Relaxed structures: Pa-3 SrN2O6(110) on I-42d CuAlTe2(110)

2 cells of SrN2O6(110) on 3 of CuAlTe2(110), with [001] along [1-11]; the film is strained by −4.1% and −4.7% in the plane and +4.3% along its normal. The learned potential PET-MAD placed the film on the substrate, for up to three pairs of terminations. DFT then relaxed up to 6 Å on each side of the interface, with the rest of the substrate held and the rest of the film rigid, and the same atoms of each slab alone.

The strained slab of Pa-3 SrN2O6(110) alone (56 N, 168 O and 28 Sr atoms), relaxed in r2SCAN+rVV10:
252
Lattice="7.3394 0 0 0.1212 20.8014 0 0 0 35.84" pbc="T T F"
O 3.878 0.392 7.28
O 3.802 2.569 7.309
O 3.99 10.797 7.307
O 3.918 12.979 7.335
N 3.586 1.452 7.822
N 3.68 11.858 7.834
O 5.243 7.986 8.483
O 5.309 18.375 8.48
O 0.863 9.611 8.687
O 0.93 20.016 8.688
O 3.032 1.429 8.991
O 3.079 11.836 8.979
O 2.793 6.522 9.354
O 2.853 16.924 9.357
Sr 3.18 3.868 9.502
N 5.753 7.606 9.546
Sr 3.231 14.273 9.506
N 5.819 18 9.542
O 6.797 6.944 9.587
Sr 3.309 9.341 9.581
O 6.856 17.324 9.578
Sr 3.376 19.738 9.581
N 0.438 10.214 9.686
N 0.502 20.616 9.688
O 6.554 0.242 9.763
O 6.609 10.64 9.765
N 2.02 6.526 10.345
N 2.079 16.932 10.347
O 5.427 2.873 10.46
O 5.481 13.275 10.466
O 1.16 0.008 10.677
O 5.179 5.018 10.677
O 1.496 5.444 10.725
O 5.181 7.906 10.658
O 1.215 10.408 10.675
O 5.233 15.424 10.679
O 1.556 15.85 10.729
O 5.248 18.296 10.656
N 5.727 3.948 11.028
O 1.776 7.577 10.953
N 5.782 14.352 11.029
O 1.832 17.984 10.951
O 1.516 2.675 11.087
O 1.576 13.072 11.09
O 4.424 0.431 11.444
O 4.486 10.834 11.44
O 6.557 3.952 11.96
O 6.617 14.353 11.956
Sr 6.777 1.307 12.25
N 2.088 2.932 12.177
O 3.159 3.574 12.174
Sr 6.836 11.708 12.25
N 2.147 13.334 12.179
O 3.216 13.978 12.181
Sr 6.826 6.529 12.262
Sr 6.886 16.929 12.263
O 3.197 9.417 12.447
O 3.257 19.816 12.444
N 4.153 10.209 12.479
N 4.214 20.607 12.484
O 7.014 9.081 12.558
O 7.077 19.48 12.559
O 1.58 2.547 13.25
O 1.638 12.949 13.252
N 0.566 9.108 13.437
N 0.631 19.511 13.437
O 4.8 10.382 13.536
O 4.862 20.786 13.54
O 4.629 5.421 13.553
O 4.691 15.823 13.554
O 4.825 7.571 13.656
O 4.886 17.971 13.654
O 1.051 8.038 13.867
O 0.977 10.201 13.872
O 1.112 18.438 13.867
O 1.041 20.604 13.871
O 1.146 5.245 14.017
N 4.273 6.518 14.032
O 1.205 15.645 14.015
N 4.334 16.918 14.032
O 5.099 2.54 14.095
O 5.16 12.941 14.095
O 3.365 6.557 14.9
O 3.426 16.957 14.9
O 6.873 1.877 15.141
Sr 3.159 3.916 15.145
N 0.601 5.523 15.119
O 6.772 5.947 15.142
Sr 3.188 9.117 15.145
O 6.934 12.277 15.141
Sr 3.22 14.317 15.145
N 0.662 15.924 15.119
O 6.833 16.348 15.142
Sr 3.249 19.518 15.145
N 5.708 2.304 15.171
N 5.768 12.705 15.171
O 2.954 1.273 15.398
O 3.015 11.673 15.398
O 1.213 5.288 16.194
O 1.274 15.688 16.194
N 2.042 1.316 16.264
O 5.144 2.515 16.286
N 2.103 11.716 16.264
O 5.204 12.916 16.286
O 5.354 8.048 16.405
O 5.239 10.175 16.442
O 5.415 18.449 16.405
O 5.299 20.576 16.442
O 1.506 0.268 16.675
O 1.656 2.395 16.732
O 1.566 10.669 16.675
O 1.716 12.795 16.732
O 1.515 7.912 16.835
O 1.575 18.312 16.835
O 4.886 5.143 16.932
N 5.757 9.125 16.866
O 4.947 15.544 16.932
N 5.818 19.526 16.866
O 6.669 9.155 17.73
O 6.73 19.556 17.73
Sr 6.812 1.314 17.98
O 3.11 4.485 17.971
N 4.279 4.909 18.009
Sr 6.844 6.517 17.978
N 2.076 8.122 17.953
O 3.24 8.56 17.988
Sr 6.872 11.715 17.98
O 3.171 14.886 17.971
N 4.339 15.31 18.009
Sr 6.905 16.918 17.978
N 2.137 18.522 17.953
O 3.301 18.961 17.988
O 7.021 3.873 18.228
O 7.081 14.274 18.228
O 1.466 7.881 19.028
O 1.526 18.281 19.028
N 0.595 3.906 19.09
O 4.843 5.114 19.124
N 0.655 14.307 19.09
O 4.904 15.515 19.124
O 4.632 0.242 19.227
O 4.693 10.643 19.227
O 4.773 2.367 19.291
O 4.834 12.768 19.291
O 1.117 2.859 19.515
O 0.994 4.986 19.547
O 1.177 13.26 19.515
O 1.054 15.386 19.547
O 1.135 0.115 19.673
N 4.243 1.317 19.702
O 1.195 10.515 19.673
N 4.304 11.718 19.702
O 5.129 7.74 19.764
O 5.19 18.141 19.764
O 3.335 1.356 20.569
O 3.395 11.757 20.569
N 0.571 0.323 20.788
O 6.742 0.747 20.811
Sr 3.158 3.917 20.815
O 6.903 7.077 20.81
N 5.738 7.505 20.841
Sr 3.19 9.117 20.815
N 0.631 10.723 20.788
O 6.802 11.147 20.811
Sr 3.219 14.318 20.815
O 6.964 17.478 20.81
N 5.799 17.905 20.841
Sr 3.25 19.517 20.815
O 2.985 6.473 21.068
O 3.045 16.874 21.068
O 1.183 0.087 21.863
N 2.072 6.516 21.933
O 1.244 10.488 21.863
N 2.133 16.916 21.933
O 5.174 7.716 21.956
O 5.234 18.116 21.956
O 5.378 2.813 22.104
O 5.307 4.979 22.12
O 5.439 13.213 22.104
O 5.368 15.38 22.12
O 1.521 5.465 22.312
O 1.582 15.865 22.312
O 1.721 7.608 22.407
O 1.782 18.009 22.407
O 1.554 2.648 22.453
N 5.786 3.903 22.545
O 1.614 13.049 22.453
N 5.846 14.304 22.545
O 4.711 0.058 22.735
O 4.772 10.459 22.735
O 6.671 3.931 23.431
O 6.732 14.332 23.431
N 2.198 2.82 23.512
O 3.148 3.62 23.548
N 2.259 13.221 23.512
O 3.208 14.02 23.548
Sr 6.849 1.321 23.743
Sr 6.857 6.473 23.741
Sr 6.91 11.722 23.743
Sr 6.918 16.874 23.741
O 3.184 9.447 23.809
N 4.257 10.081 23.806
O 3.244 19.848 23.809
N 4.317 20.482 23.806
O 7.106 9.064 24.003
O 7.167 19.465 24.003
O 1.871 2.196 24.547
O 1.932 12.597 24.547
N 0.584 9.067 24.95
O 4.836 10.345 24.889
N 0.644 19.468 24.95
O 4.897 20.746 24.889
O 4.565 5.465 25.069
O 4.625 15.866 25.069
O 4.858 7.587 25.301
O 1.137 7.997 25.307
O 4.919 17.988 25.301
O 1.198 18.397 25.307
O 5.144 2.605 25.358
O 1.198 5.123 25.359
O 5.204 13.006 25.358
O 1.259 15.524 25.359
O 0.885 10.142 25.52
O 0.946 20.543 25.52
N 4.341 6.508 25.691
N 4.401 16.908 25.691
O 7.083 2.35 26.267
O 7.144 12.75 26.267
N 5.919 2.767 26.356
Sr 3.05 3.669 26.435
O 6.905 6.052 26.423
N 5.979 13.167 26.356
Sr 3.11 14.069 26.435
O 6.966 16.452 26.423
N 0.621 5.416 26.469
Sr 3.143 9.149 26.471
N 0.681 15.817 26.469
Sr 3.203 19.55 26.471
O 3.592 6.519 26.694
O 3.653 16.92 26.694
O 3.2 1.169 27.04
O 3.261 11.57 27.04
O 5.476 3.327 27.369
O 5.536 13.727 27.369
O 1.134 5.05 27.527
O 1.195 15.45 27.527
N 2.645 1.114 28.21
N 2.705 11.515 28.21
O 2.518 10.38 28.695
O 2.579 20.78 28.695
O 2.353 2.149 28.771
O 2.413 12.55 28.771
